Relaxed structures from a DFT study of Si at the coincidence interface of Rh(111) with Ta-terminated WC-type TaN(0001)

They can include metastable forms and reference structures, such as a clean host or a free molecule. Learned potentials proposed many of the starting structures, and made any amorphous part.

A periodic cell (N39Rh95SiTa52), relaxed in r2SCAN with the first 42 atoms held:
187
Lattice="10.7495 0 0 -5.3747 9.3093 0 -5.3747 3.1031 24.1894" pbc="T T T"
Rh 2.995 0.157 0.047
Rh 0.379 0.377 0.047
Rh -3.879 7.311 0.047
N 0.799 2.875 20.367
N 3.673 3.554 20.371
N -4.192 4.278 20.402
N -1.276 5.026 20.371
N 1.623 5.718 20.35
N -6.252 6.426 20.367
N -3.349 7.147 20.393
N -0.427 7.853 20.367
N 2.473 8.575 20.371
N -5.403 9.31 20.393
N -2.502 10.007 20.393
N 0.404 10.711 20.402
N -7.465 11.475 20.402
Ta 0.372 4.586 21.834
Ta 3.23 5.201 21.834
Ta 1.268 7.368 21.834
Ta -3.751 8.821 21.839
Ta 5.277 3.033 21.867
Ta -2.529 3.896 21.867
Ta -4.65 5.93 21.858
Ta -1.665 6.715 21.858
Ta -6.618 8.068 21.858
Ta -0.798 9.489 21.858
Ta -8.628 10.225 21.867
Ta -5.806 11.045 21.858
Ta -2.97 11.681 21.858
Rh 0.361 3.271 24.041
Rh 3.103 3.512 24.026
Rh -1.027 5.54 24.026
Rh 1.623 5.718 23.971
Rh -6.376 5.848 24.041
Rh 0.135 8.035 24.041
Rh -7.955 8.103 24.026
Rh -5.049 8.054 24.039
Rh -2.438 8.081 24.039
Rh -3.767 10.329 24.039
Rh -3.614 5.725 24.094
Rh -6.501 10.251 24.094
Rh -1.139 10.488 24.094
Rh 5.686 1.812 2.138
Rh 8.351 1.871 2.133
Rh 4.309 4.119 2.132
Rh 6.965 4.149 2.134
Rh -1.099 4.188 2.139
Rh 1.64 4.158 2.124
Rh 0.275 6.483 2.126
Rh 2.967 6.501 2.122
Rh 1.668 8.835 2.132
Rh 3.006 1.791 2.17
Rh 0.291 1.89 2.179
Rh -2.464 6.483 2.17
Rh 5.604 6.468 2.179
Rh -3.75 8.819 2.245
Rh -1.018 8.783 2.178
Rh 4.334 8.87 2.17
Rh -1.057 1.075 4.349
Rh 7.013 1.052 4.325
Rh -2.402 3.402 4.316
Rh 0.288 3.406 4.341
Rh 2.958 3.385 4.328
Rh 5.644 3.371 4.327
Rh -3.765 5.707 4.349
Rh -1.055 5.719 4.339
Rh 1.625 5.709 4.321
Rh 4.29 5.698 4.34
Rh 0.3 8.017 4.326
Rh 2.971 8.031 4.338
Rh 4.328 1.043 4.352
Rh 1.632 1.068 4.38
Rh -5.103 8.036 4.378
Rh -2.395 8.033 4.381
Rh -1.071 2.607 6.514
Rh 1.611 2.622 6.543
Rh 6.994 2.602 6.504
Rh -2.379 4.939 6.511
Rh 2.96 4.927 6.545
Rh 5.662 4.937 6.511
Rh 1.62 7.244 6.541
Rh 4.305 7.232 6.547
Rh -3.733 7.257 6.547
Rh -1.036 7.273 6.546
Rh -5.099 9.583 6.545
Rh -2.406 9.597 6.544
Rh 0.291 9.598 6.535
Rh 2.972 9.559 6.506
Rh 4.319 2.609 6.551
Rh 0.288 4.937 6.556
Rh 8.306 1.768 8.647
Si 5.598 1.863 8.583
Rh 0.244 1.785 8.738
Rh 2.926 1.849 8.717
Rh -1.048 4.118 8.718
Rh 4.321 4.184 8.704
Rh 7.049 4.168 8.652
Rh -2.375 6.503 8.725
Rh 5.708 6.478 8.738
Rh -3.741 8.816 8.729
Rh 1.608 8.775 8.696
Rh 4.318 8.766 8.718
Rh -1.056 8.907 8.745
Rh 1.628 4.15 8.767
Rh 0.268 6.485 8.767
Rh 2.969 6.484 8.772
Rh -2.392 3.253 10.841
Rh 5.709 3.417 10.757
Rh 1.46 10.384 10.752
Rh 0.341 3.301 11.018
Rh 3.062 3.504 11.04
Rh -1.014 5.559 11.029
Rh -3.63 5.661 10.974
Rh 4.345 5.8 11.022
Rh -5.066 8.005 11.011
Rh 0.166 8.015 11.033
Rh -2.413 8.075 11.022
Rh 2.802 8.052 11.039
Rh -6.548 10.246 10.967
Rh -3.805 10.34 11.024
Rh -1.118 10.494 10.971
Rh 1.615 5.709 11.114
Ta -0.442 1.733 13.201
Ta 2.404 2.371 13.21
Ta 5.284 3.039 13.181
Ta -2.526 3.896 13.199
Ta 0.364 4.583 13.243
Ta 3.229 5.198 13.241
Ta -4.643 5.942 13.207
Ta -1.668 6.716 13.208
Ta 1.265 7.374 13.245
Ta 4.127 8.078 13.207
Ta -3.757 8.822 13.207
Ta -0.812 9.502 13.211
Ta 2.107 10.233 13.167
N -2.094 2.162 14.658
N 0.797 2.875 14.697
N 3.674 3.557 14.692
N -4.191 4.288 14.662
N -1.277 5.027 14.699
N 1.621 5.721 14.72
N 4.495 6.432 14.698
N -3.349 7.151 14.669
N -0.43 7.857 14.699
N 2.467 8.584 14.689
N -5.405 9.313 14.665
N -2.507 10.009 14.668
N 0.393 10.717 14.658
Ta 2.45 2.373 16.095
Ta 5.342 3.087 16.084
Ta -2.521 3.815 16.088
Ta 0.377 4.531 16.106
Ta 3.274 5.238 16.105
Ta -4.588 5.957 16.092
Ta -1.691 6.677 16.096
Ta 1.214 7.394 16.106
Ta -6.645 8.113 16.093
Ta -3.754 8.824 16.087
Ta -0.852 9.535 16.093
Ta 2.042 10.261 16.08
Ta -5.82 10.98 16.09
N 0.795 2.854 17.532
N 3.694 3.56 17.532
N -4.172 4.284 17.531
N -1.284 5.006 17.533
N 1.622 5.72 17.535
N -6.233 6.437 17.532
N -3.346 7.152 17.531
N -0.446 7.869 17.533
N 2.457 8.595 17.531
N -5.404 9.307 17.53
N -2.509 10.012 17.531
N 0.389 10.73 17.53
N -7.475 11.455 17.53
Ta 5.343 3.084 18.975
Ta -2.52 3.814 18.976
Ta 0.378 4.53 18.964
Ta 3.275 5.236 18.963
Ta -4.588 5.954 18.972
Ta -1.691 6.675 18.97
Ta 1.215 7.392 18.963
Ta -6.642 8.111 18.969
Ta -3.752 8.822 18.971
Ta -0.85 9.533 18.972
Ta -8.705 10.259 18.975
Ta -5.818 10.979 18.971
Ta -2.923 11.68 18.97

A periodic cell (N39Rh95SiTa52), relaxed in r2SCAN with the first 42 atoms held:
187
Lattice="10.7495 0 0 -5.3747 9.3093 0 -5.3747 3.1031 24.1894" pbc="T T T"
Rh 2.995 0.157 0.047
Rh 0.379 0.377 0.047
Rh -3.879 7.311 0.047
N 0.799 2.875 20.367
N 3.673 3.554 20.371
N -4.192 4.278 20.402
N -1.276 5.026 20.371
N 1.623 5.718 20.35
N -6.252 6.426 20.367
N -3.349 7.147 20.393
N -0.427 7.853 20.367
N 2.473 8.575 20.371
N -5.403 9.31 20.393
N -2.502 10.007 20.393
N 0.404 10.711 20.402
N -7.465 11.475 20.402
Ta 0.372 4.586 21.834
Ta 3.23 5.201 21.834
Ta 1.268 7.368 21.834
Ta -3.751 8.821 21.839
Ta 5.277 3.033 21.867
Ta -2.529 3.896 21.867
Ta -4.65 5.93 21.858
Ta -1.665 6.715 21.858
Ta -6.618 8.068 21.858
Ta -0.798 9.489 21.858
Ta -8.628 10.225 21.867
Ta -5.806 11.045 21.858
Ta -2.97 11.681 21.858
Rh 0.361 3.271 24.041
Rh 3.103 3.512 24.026
Rh -1.027 5.54 24.026
Rh 1.623 5.718 23.971
Rh -6.376 5.848 24.041
Rh 0.135 8.035 24.041
Rh -7.955 8.103 24.026
Rh -5.049 8.054 24.039
Rh -2.438 8.081 24.039
Rh -3.767 10.329 24.039
Rh -3.614 5.725 24.094
Rh -6.501 10.251 24.094
Rh -1.139 10.488 24.094
Rh 5.682 1.816 2.137
Rh 8.351 1.875 2.137
Rh 4.305 4.123 2.133
Rh -1.097 4.195 2.135
Rh 1.635 4.167 2.122
Rh 6.966 4.157 2.137
Rh 0.274 6.485 2.122
Rh 2.962 6.504 2.123
Rh 1.666 8.837 2.133
Rh 3.002 1.797 2.168
Rh 0.29 1.899 2.176
Rh -2.461 6.487 2.168
Rh 5.598 6.474 2.176
Rh -3.75 8.822 2.246
Rh -1.017 8.784 2.177
Rh 4.332 8.874 2.167
Rh -1.064 1.087 4.333
Rh 4.329 1.053 4.333
Rh 7.011 1.058 4.326
Rh -2.408 3.408 4.327
Rh 0.284 3.414 4.34
Rh 2.959 3.388 4.341
Rh 5.641 3.383 4.327
Rh -3.771 5.709 4.333
Rh -1.062 5.728 4.341
Rh 1.623 5.719 4.325
Rh 4.29 5.711 4.341
Rh 0.297 8.032 4.34
Rh 2.974 8.042 4.341
Rh 1.625 1.073 4.375
Rh -5.103 8.044 4.376
Rh -2.401 8.041 4.377
Rh -1.069 2.607 6.514
Rh 1.604 2.633 6.543
Rh 4.292 2.626 6.512
Rh 6.996 2.616 6.496
Rh 5.663 4.945 6.514
Rh -2.393 4.954 6.511
Rh 4.302 7.247 6.543
Rh -1.042 7.278 6.543
Rh 0.272 9.607 6.514
Rh 2.966 9.579 6.511
Rh 0.283 4.948 6.556
Rh 2.96 4.946 6.555
Rh -3.742 7.283 6.551
Rh 1.623 7.266 6.555
Rh -5.093 9.584 6.551
Rh -2.424 9.602 6.552
Rh 0.264 1.781 8.737
Rh 2.909 1.831 8.718
Rh 8.332 1.782 8.659
Rh 5.604 1.879 8.66
Rh -1.039 4.139 8.715
Rh -3.697 4.191 8.66
Rh 4.322 4.206 8.716
Rh -5.036 6.515 8.736
Rh -2.387 6.547 8.717
Si -3.753 8.823 8.683
Rh 1.583 8.816 8.716
Rh 4.345 8.781 8.717
Rh -1.111 8.863 8.737
Rh 1.625 4.159 8.769
Rh 0.271 6.498 8.77
Rh 2.973 6.503 8.769
Rh -2.362 3.284 10.818
Rh 5.727 3.49 10.821
Rh 1.504 10.392 10.819
Rh 0.355 3.31 11.03
Rh 3.061 3.525 11.03
Rh -0.996 5.573 11.031
Rh -3.604 5.691 10.973
Rh 4.343 5.829 11.029
Rh -5.065 8.037 10.99
Rh 0.169 8.024 11.031
Rh -2.414 8.08 10.99
Rh 2.806 8.064 11.03
Rh -6.54 10.266 10.972
Rh -3.775 10.354 10.993
Rh -1.109 10.518 10.973
Rh 1.624 5.721 11.113
Ta -0.434 1.731 13.208
Ta 2.396 2.366 13.203
Ta 5.282 3.031 13.195
Ta -2.532 3.894 13.195
Ta 0.367 4.588 13.244
Ta 3.232 5.194 13.244
Ta -4.645 5.928 13.207
Ta -1.667 6.726 13.202
Ta 1.273 7.373 13.244
Ta -6.609 8.063 13.203
Ta -3.753 8.821 13.2
Ta -0.803 9.493 13.208
Ta 2.12 10.229 13.195
N -2.087 2.163 14.665
N 0.799 2.875 14.699
N 3.674 3.551 14.695
N -4.191 4.282 14.665
N -1.278 5.026 14.695
N 1.623 5.718 14.722
N 4.498 6.426 14.7
N -3.348 7.15 14.664
N -0.426 7.854 14.699
N 2.475 8.577 14.695
N -5.4 9.308 14.664
N -2.506 10.006 14.664
N 0.4 10.709 14.665
Ta 2.452 2.37 16.093
Ta 5.343 3.083 16.088
Ta -2.519 3.814 16.088
Ta 0.378 4.529 16.106
Ta 3.275 5.234 16.106
Ta -4.587 5.954 16.092
Ta -1.69 6.675 16.093
Ta 1.216 7.391 16.106
Ta -6.641 8.11 16.093
Ta -3.751 8.821 16.084
Ta -0.85 9.531 16.092
Ta 2.045 10.257 16.088
Ta -5.817 10.978 16.092
N 0.797 2.853 17.533
N 3.694 3.558 17.533
N -4.171 4.282 17.532
N -1.283 5.005 17.533
N 1.623 5.718 17.535
N -6.231 6.435 17.533
N -3.344 7.15 17.53
N -0.445 7.867 17.533
N 2.459 8.592 17.533
N -5.402 9.304 17.53
N -2.507 10.01 17.53
N 0.39 10.728 17.532
N -7.473 11.454 17.532
Ta 5.344 3.083 18.977
Ta -2.519 3.814 18.977
Ta 0.379 4.529 18.964
Ta 3.275 5.235 18.964
Ta -4.587 5.953 18.972
Ta -1.691 6.674 18.97
Ta 1.216 7.39 18.964
Ta -6.641 8.11 18.97
Ta -3.752 8.821 18.97
Ta -0.85 9.531 18.972
Ta -8.704 10.258 18.977
Ta -5.817 10.979 18.972
Ta -2.923 11.679 18.97

A periodic cell (N39Rh96SiTa52), relaxed in r2SCAN with the first 42 atoms held:
188
Lattice="10.7495 0 0 -5.3747 9.3093 0 -5.3747 3.1031 24.1894" pbc="T T T"
Rh 2.995 0.157 0.047
Rh 0.379 0.377 0.047
Rh -3.879 7.311 0.047
N 0.799 2.875 20.367
N 3.673 3.554 20.371
N -4.192 4.278 20.402
N -1.276 5.026 20.371
N 1.623 5.718 20.35
N -6.252 6.426 20.367
N -3.349 7.147 20.393
N -0.427 7.853 20.367
N 2.473 8.575 20.371
N -5.403 9.31 20.393
N -2.502 10.007 20.393
N 0.404 10.711 20.402
N -7.465 11.475 20.402
Ta 0.372 4.586 21.834
Ta 3.23 5.201 21.834
Ta 1.268 7.368 21.834
Ta -3.751 8.821 21.839
Ta 5.277 3.033 21.867
Ta -2.529 3.896 21.867
Ta -4.65 5.93 21.858
Ta -1.665 6.715 21.858
Ta -6.618 8.068 21.858
Ta -0.798 9.489 21.858
Ta -8.628 10.225 21.867
Ta -5.806 11.045 21.858
Ta -2.97 11.681 21.858
Rh 0.361 3.271 24.041
Rh 3.103 3.512 24.026
Rh -1.027 5.54 24.026
Rh 1.623 5.718 23.971
Rh -6.376 5.848 24.041
Rh 0.135 8.035 24.041
Rh -7.955 8.103 24.026
Rh -5.049 8.054 24.039
Rh -2.438 8.081 24.039
Rh -3.767 10.329 24.039
Rh -3.614 5.725 24.094
Rh -6.501 10.251 24.094
Rh -1.139 10.488 24.094
Rh 3.006 1.787 2.145
Rh 5.679 1.811 2.105
Rh 8.344 1.876 2.117
Rh 4.304 4.114 2.109
Rh 6.961 4.148 2.118
Rh -1.104 4.19 2.12
Rh 1.632 4.161 2.106
Rh 0.266 6.479 2.108
Rh 2.959 6.501 2.105
Rh 1.659 8.836 2.113
Rh 0.287 1.896 2.161
Rh -2.466 6.479 2.157
Rh 5.597 6.466 2.162
Rh -3.751 8.816 2.227
Rh -1.024 8.778 2.156
Rh 4.327 8.872 2.153
Rh 4.317 1.038 4.316
Rh -1.063 1.083 4.313
Rh 1.635 1.076 4.332
Rh 6.997 1.057 4.287
Rh -2.413 3.403 4.309
Rh 0.276 3.41 4.32
Rh 2.953 3.373 4.296
Rh 5.639 3.371 4.295
Rh -3.772 5.705 4.326
Rh -1.068 5.715 4.322
Rh 1.61 5.708 4.288
Rh 4.282 5.694 4.297
Rh -5.106 8.033 4.336
Rh 0.284 8.02 4.307
Rh 2.958 8.035 4.297
Rh -2.4 8.025 4.351
Rh -5.064 9.593 6.439
Rh 2.916 9.582 6.433
Rh -1.073 2.605 6.49
Rh 1.604 2.618 6.51
Rh 4.286 2.602 6.473
Rh 6.984 2.607 6.455
Rh -2.396 4.939 6.496
Rh 0.275 4.935 6.533
Rh 2.964 4.899 6.454
Rh 5.643 4.922 6.478
Rh 4.286 7.237 6.467
Rh -3.754 7.266 6.51
Rh -1.061 7.264 6.525
Rh 1.591 7.272 6.481
Rh -2.411 9.594 6.514
Rh 0.258 9.587 6.485
Rh 4.305 8.981 8.477
Rh 5.601 1.848 8.623
Rh 8.29 1.801 8.636
Rh 7.04 4.153 8.642
Rh 2.754 6.346 8.557
Rh 0.272 1.815 8.711
Rh 2.923 1.835 8.7
Rh -1.066 4.122 8.703
Rh 4.3 4.15 8.668
Rh 5.739 6.424 8.651
Rh -2.399 6.507 8.713
Rh -3.762 8.814 8.708
Rh -1.097 8.842 8.727
Rh 1.579 8.788 8.722
Rh 1.59 4.098 8.762
Rh 0.207 6.475 8.769
Si 4.078 7.389 9.936
Rh -2.347 3.232 10.843
Rh 5.733 3.411 10.761
Rh 1.475 10.417 10.808
Rh -6.507 10.204 10.942
Rh 0.374 3.272 11.049
Rh 3.051 3.483 11.018
Rh -0.981 5.515 11.049
Rh -3.561 5.622 10.997
Rh -2.402 8.078 11.001
Rh -3.786 10.318 11.028
Rh -1.114 10.477 10.954
Rh 1.628 5.697 11.146
Rh 0.074 7.956 11.074
Rh 4.487 5.617 11.189
Rh -4.904 7.967 11.178
Rh 2.543 8.224 11.283
Ta -0.438 1.717 13.209
Ta 2.411 2.384 13.217
Ta 5.297 3.04 13.189
Ta -2.523 3.901 13.211
Ta -1.659 6.727 13.22
Ta -0.791 9.511 13.222
Ta 2.124 10.243 13.226
Ta 0.356 4.574 13.262
Ta 3.202 5.203 13.289
Ta -4.595 5.957 13.26
Ta 1.236 7.354 13.313
Ta -6.606 8.094 13.262
Ta -3.698 8.856 13.277
N -2.083 2.166 14.682
N 0.801 2.874 14.71
N 3.679 3.564 14.705
N -4.181 4.291 14.686
N -1.277 5.026 14.715
N 4.506 6.436 14.724
N -3.333 7.161 14.705
N -0.431 7.862 14.731
N 2.472 8.584 14.724
N -5.394 9.318 14.693
N -2.489 10.025 14.701
N 0.406 10.725 14.681
N 1.614 5.718 14.759
Ta 2.457 2.378 16.108
Ta 5.348 3.091 16.097
Ta -2.515 3.816 16.103
Ta 0.378 4.529 16.123
Ta 3.278 5.241 16.128
Ta -4.582 5.959 16.117
Ta -1.686 6.679 16.114
Ta 1.215 7.396 16.137
Ta -6.639 8.115 16.119
Ta -3.745 8.829 16.117
Ta -0.845 9.542 16.11
Ta 2.048 10.264 16.106
Ta -5.814 10.983 16.104
N 0.799 2.855 17.543
N 3.698 3.561 17.543
N -4.169 4.284 17.544
N -1.281 5.007 17.545
N -6.229 6.438 17.548
N -3.34 7.153 17.548
N -0.444 7.872 17.549
N 2.461 8.597 17.549
N -5.4 9.31 17.546
N -2.503 10.016 17.546
N 0.392 10.734 17.544
N -7.47 11.458 17.543
N 1.624 5.719 17.551
Ta 5.345 3.085 18.983
Ta -2.518 3.815 18.984
Ta 0.379 4.53 18.972
Ta 3.276 5.236 18.973
Ta -4.586 5.955 18.982
Ta -1.69 6.676 18.979
Ta 1.216 7.392 18.975
Ta -6.64 8.112 18.98
Ta -3.75 8.824 18.982
Ta -0.849 9.534 18.981
Ta -8.703 10.261 18.985
Ta -5.816 10.981 18.979
Ta -2.921 11.682 18.977

A periodic cell (N39Rh95SiTa52), relaxed in r2SCAN with the first 42 atoms held:
187
Lattice="10.7495 0 0 -5.3747 9.3093 0 -5.3747 3.1031 24.1894" pbc="T T T"
Rh 2.995 0.157 0.047
Rh 0.379 0.377 0.047
Rh -3.879 7.311 0.047
N 0.799 2.875 20.367
N 3.673 3.554 20.371
N -4.192 4.278 20.402
N -1.276 5.026 20.371
N 1.623 5.718 20.35
N -6.252 6.426 20.367
N -3.349 7.147 20.393
N -0.427 7.853 20.367
N 2.473 8.575 20.371
N -5.403 9.31 20.393
N -2.502 10.007 20.393
N 0.404 10.711 20.402
N -7.465 11.475 20.402
Ta 0.372 4.586 21.834
Ta 3.23 5.201 21.834
Ta 1.268 7.368 21.834
Ta -3.751 8.821 21.839
Ta 5.277 3.033 21.867
Ta -2.529 3.896 21.867
Ta -4.65 5.93 21.858
Ta -1.665 6.715 21.858
Ta -6.618 8.068 21.858
Ta -0.798 9.489 21.858
Ta -8.628 10.225 21.867
Ta -5.806 11.045 21.858
Ta -2.97 11.681 21.858
Rh 0.361 3.271 24.041
Rh 3.103 3.512 24.026
Rh -1.027 5.54 24.026
Rh 1.623 5.718 23.971
Rh -6.376 5.848 24.041
Rh 0.135 8.035 24.041
Rh -7.955 8.103 24.026
Rh -5.049 8.054 24.039
Rh -2.438 8.081 24.039
Rh -3.767 10.329 24.039
Rh -3.614 5.725 24.094
Rh -6.501 10.251 24.094
Rh -1.139 10.488 24.094
Rh 5.682 1.815 2.131
Rh 8.347 1.873 2.133
Rh 4.302 4.122 2.131
Rh -1.098 4.189 2.139
Rh 1.633 4.165 2.122
Rh 6.962 4.15 2.136
Rh 0.273 6.484 2.123
Rh 2.961 6.505 2.124
Rh 1.664 8.838 2.133
Rh 3.001 1.795 2.173
Rh 0.286 1.894 2.175
Rh -2.462 6.487 2.174
Rh 5.597 6.473 2.179
Rh -3.756 8.822 2.242
Rh -1.018 8.785 2.177
Rh 4.328 8.873 2.17
Rh 4.316 1.048 4.346
Rh -1.061 1.08 4.35
Rh 7.004 1.056 4.329
Rh -2.412 3.403 4.328
Rh 0.275 3.415 4.327
Rh 2.955 3.385 4.34
Rh 5.643 3.384 4.313
Rh -3.772 5.711 4.346
Rh -1.06 5.721 4.343
Rh 1.62 5.713 4.328
Rh 4.283 5.705 4.341
Rh 0.292 8.029 4.342
Rh 2.965 8.037 4.34
Rh 1.622 1.073 4.377
Rh -5.109 8.04 4.378
Rh -2.404 8.024 4.36
Rh -1.068 2.61 6.516
Rh 4.281 2.624 6.521
Rh 6.988 2.617 6.488
Rh -2.386 4.947 6.521
Rh 5.657 4.936 6.511
Rh 4.301 7.241 6.55
Rh -3.741 7.264 6.536
Rh -1.052 7.278 6.544
Rh -5.115 9.582 6.538
Rh -2.416 9.612 6.539
Rh 0.273 9.601 6.517
Rh 2.953 9.573 6.519
Rh 1.619 2.609 6.57
Rh 0.287 4.932 6.554
Rh 2.952 4.944 6.553
Rh 1.612 7.254 6.559
Rh 0.247 1.788 8.736
Si 2.898 1.841 8.656
Rh 8.305 1.781 8.669
Rh 5.59 1.888 8.66
Rh -1.033 4.127 8.717
Rh 4.317 4.196 8.715
Rh 7.045 4.178 8.659
Rh -2.379 6.525 8.714
Rh 5.697 6.489 8.736
Rh -3.759 8.835 8.721
Rh 1.565 8.812 8.722
Rh 4.303 8.78 8.717
Rh -1.118 8.903 8.732
Rh 1.658 4.104 8.784
Rh 0.265 6.483 8.77
Rh 2.953 6.493 8.769
Rh -2.381 3.28 10.821
Rh 5.715 3.497 10.831
Rh 1.462 10.387 10.849
Rh -1.174 10.539 10.923
Rh 0.344 3.305 11.035
Rh -1.004 5.571 11.025
Rh -3.615 5.695 10.958
Rh 4.333 5.844 11.029
Rh -5.068 8.027 11.012
Rh 0.156 8.025 11.025
Rh -2.415 8.102 11.014
Rh 2.792 8.066 11.021
Rh -6.559 10.261 10.976
Rh -3.801 10.35 10.998
Rh 3.058 3.548 11.05
Rh 1.614 5.729 11.117
Ta -0.426 1.73 13.205
Ta 2.411 2.363 13.211
Ta 5.285 3.032 13.2
Ta -2.53 3.896 13.195
Ta 0.366 4.59 13.243
Ta 3.231 5.196 13.242
Ta -4.643 5.932 13.204
Ta -1.669 6.723 13.203
Ta 1.271 7.379 13.241
Ta 4.132 8.068 13.205
Ta -3.757 8.829 13.204
Ta -0.789 9.504 13.184
Ta 2.12 10.235 13.203
N -2.085 2.166 14.667
N 0.802 2.876 14.699
N 3.678 3.554 14.696
N -4.189 4.285 14.666
N -1.276 5.028 14.695
N 1.624 5.722 14.72
N 4.5 6.429 14.698
N -3.348 7.152 14.662
N -0.429 7.862 14.691
N 2.473 8.58 14.697
N -5.402 9.311 14.666
N -2.502 10.008 14.663
N 0.405 10.712 14.667
Ta 2.454 2.372 16.094
Ta 5.346 3.086 16.09
Ta -2.517 3.816 16.088
Ta 0.38 4.531 16.106
Ta 3.276 5.237 16.106
Ta -4.586 5.956 16.091
Ta -1.69 6.678 16.092
Ta 1.215 7.394 16.105
Ta -6.641 8.111 16.094
Ta -3.75 8.823 16.085
Ta -0.849 9.534 16.087
Ta 2.047 10.26 16.09
Ta -5.816 10.981 16.092
N 0.798 2.854 17.533
N 3.695 3.56 17.533
N -4.17 4.284 17.532
N -1.282 5.007 17.532
N 1.624 5.72 17.535
N -6.231 6.436 17.532
N -3.343 7.152 17.529
N -0.445 7.869 17.531
N 2.459 8.592 17.533
N -5.402 9.306 17.53
N -2.506 10.011 17.529
N 0.39 10.729 17.532
N -7.471 11.456 17.533
Ta 5.344 3.084 18.977
Ta -2.518 3.815 18.977
Ta 0.379 4.53 18.963
Ta 3.276 5.236 18.963
Ta -4.587 5.954 18.972
Ta -1.69 6.675 18.969
Ta 1.216 7.391 18.963
Ta -6.641 8.11 18.97
Ta -3.751 8.822 18.97
Ta -0.85 9.532 18.971
Ta -8.704 10.258 18.977
Ta -5.817 10.979 18.972
Ta -2.922 11.68 18.97
